Relaxed surfaces of SmNi2Sn2 (P4/nmm)

Miller indices refer to the conventional cell with roughly a = 4.4 Å, c = 10.2 Å. A slab's termination, or an adsorbate's site, needn't be the most stable one. Unless it was free, the lattice is the bulk crystal's, which may come from another functional.

A (001) slab with H added as an adsorbate (1 H, 8 Ni, 4 Sm and 8 Sn atoms), relaxed in RPBE with the first 12 atoms held:
21
Lattice="4.4625 4.4625 0 -4.4625 4.4625 0 0 0 24.356" pbc="T T F"
Sm 1.116 1.116 6.949
Sm 1.116 5.578 6.949
Sn -1.116 3.347 7.502
Sn 3.347 3.347 7.502
Ni -1.116 1.116 8.917
Ni -3.347 3.347 8.917
Ni 1.116 3.347 8.917
Ni -1.116 5.578 8.917
Sn 1.116 1.116 10.212
Sn 1.116 5.578 10.212
Sm -1.116 3.347 11.353
Sm 3.347 3.347 11.353
Ni 1.039 1.125 12.728
Ni 1.039 5.569 12.728
Sn 1.09 3.347 14.077
Sn -1.18 5.586 14.109
Sn 3.282 5.57 14.109
Sn 1.094 7.809 14.119
Ni -1.088 3.347 15.349
Ni 3.325 3.347 15.336
H 0.273 3.347 16.088

A (001) slab with H added as an adsorbate (1 H, 8 Ni, 4 Sm and 8 Sn atoms), relaxed in RPBE with the first 12 atoms held:
21
Lattice="4.4625 4.4625 0 -4.4625 4.4625 0 0 0 24.356" pbc="T T F"
Ni -1.116 3.347 6.498
Ni 3.347 3.347 6.498
Sn -1.116 1.116 7.737
Sn -3.347 3.347 7.737
Sn 1.116 3.347 7.737
Sn -1.116 5.578 7.737
Ni 1.116 1.116 9.12
Ni 1.116 5.578 9.12
Sm -1.116 3.347 10.503
Sm 3.347 3.347 10.503
Sn 1.116 1.116 11.644
Sn 1.116 5.578 11.644
Ni -3.358 3.402 12.866
Ni 1.104 3.339 12.99
Ni -1.109 5.168 12.985
Ni 3.34 5.17 12.985
Sn -1.297 2.988 14.291
Sn -0.954 7.45 14.292
Sm 1.107 1.115 15.049
Sm 1.108 4.995 15.105
H 1.103 3.039 16.304

A (001) slab (8 Ni, 4 Sm and 8 Sn atoms), relaxed in RPBE with the first 12 atoms held:
20
Lattice="4.4625 4.4625 0 -4.4625 4.4625 0 0 0 24.356" pbc="T T F"
Ni -1.116 3.347 6.498
Ni 3.347 3.347 6.498
Sn -1.116 1.116 7.737
Sn -3.347 3.347 7.737
Sn 1.116 3.347 7.737
Sn -1.116 5.578 7.737
Ni 1.116 1.116 9.12
Ni 1.116 5.578 9.12
Sm -1.116 3.347 10.503
Sm 3.347 3.347 10.503
Sn 1.116 1.116 11.644
Sn 1.116 5.578 11.644
Ni -3.355 3.366 13
Ni 1.107 3.366 13.001
Ni -1.115 5.3 12.994
Ni 3.347 5.3 12.994
Sn -1.123 3.119 14.387
Sn -1.122 7.581 14.387
Sm -3.352 5.404 14.947
Sm 1.11 5.403 14.947

A (001) slab with N added as an adsorbate (1 N, 8 Ni, 4 Sm and 8 Sn atoms), relaxed in RPBE with the first 12 atoms held:
21
Lattice="4.4625 4.4625 0 -4.4625 4.4625 0 0 0 24.356" pbc="T T F"
Ni -1.116 3.347 6.498
Ni 3.347 3.347 6.498
Sn -1.116 1.116 7.737
Sn -3.347 3.347 7.737
Sn 1.116 3.347 7.737
Sn -1.116 5.578 7.737
Ni 1.116 1.116 9.12
Ni 1.116 5.578 9.12
Sm -1.116 3.347 10.503
Sm 3.347 3.347 10.503
Sn 1.116 1.116 11.644
Sn 1.116 5.578 11.644
Ni -2.886 3.347 12.876
Ni -1.113 1.404 13.011
Ni 0.864 3.347 12.97
Ni -1.113 5.29 13.011
Sn 3.262 3.347 13.804
Sn -0.932 3.347 14.796
Sm -3.446 5.275 15.115
Sm 1.016 5.881 15.115
N -0.004 7.809 15.604

A (001) slab with N added as an adsorbate (1 N, 8 Ni, 4 Sm and 8 Sn atoms), relaxed in RPBE with the first 12 atoms held:
21
Lattice="4.4625 4.4625 0 -4.4625 4.4625 0 0 0 24.356" pbc="T T F"
Ni -1.116 3.347 6.498
Ni 3.347 3.347 6.498
Sn -1.116 1.116 7.737
Sn -3.347 3.347 7.737
Sn 1.116 3.347 7.737
Sn -1.116 5.578 7.737
Ni 1.116 1.116 9.12
Ni 1.116 5.578 9.12
Sm -1.116 3.347 10.503
Sm 3.347 3.347 10.503
Sn 1.116 1.116 11.644
Sn 1.116 5.578 11.644
Ni 1.116 3.347 12.825
Ni -1.116 1.116 13.04
Ni -3.347 3.347 13.038
Ni -1.116 5.578 13.04
Sn -1.071 3.347 14.361
Sn 3.302 3.347 14.361
Sm 1.116 1.121 15.016
Sm 1.116 5.573 15.016
N -3.347 3.347 15.172

A (001) slab (8 Ni, 4 Sm and 8 Sn atoms), relaxed in RPBE with the first 12 atoms held:
20
Lattice="4.4625 4.4625 0 -4.4625 4.4625 0 0 0 24.356" pbc="T T F"
Ni -1.116 3.347 6.498
Ni 3.347 3.347 6.498
Sn -1.116 1.116 7.737
Sn -3.347 3.347 7.737
Sn 1.116 3.347 7.737
Sn -1.116 5.578 7.737
Ni 1.116 1.116 9.12
Ni 1.116 5.578 9.12
Sm -1.116 3.347 10.503
Sm 3.347 3.347 10.503
Sn 1.116 1.116 11.644
Sn 1.116 5.578 11.644
Ni -1.113 1.418 13.01
Ni -3.036 3.347 13.01
Ni 0.82 3.347 13.01
Ni -1.113 5.276 13.01
Sn -1.111 7.809 13.996
Sn -1.107 3.347 14.845
Sm -3.341 5.575 14.896
Sm 1.121 5.581 14.896
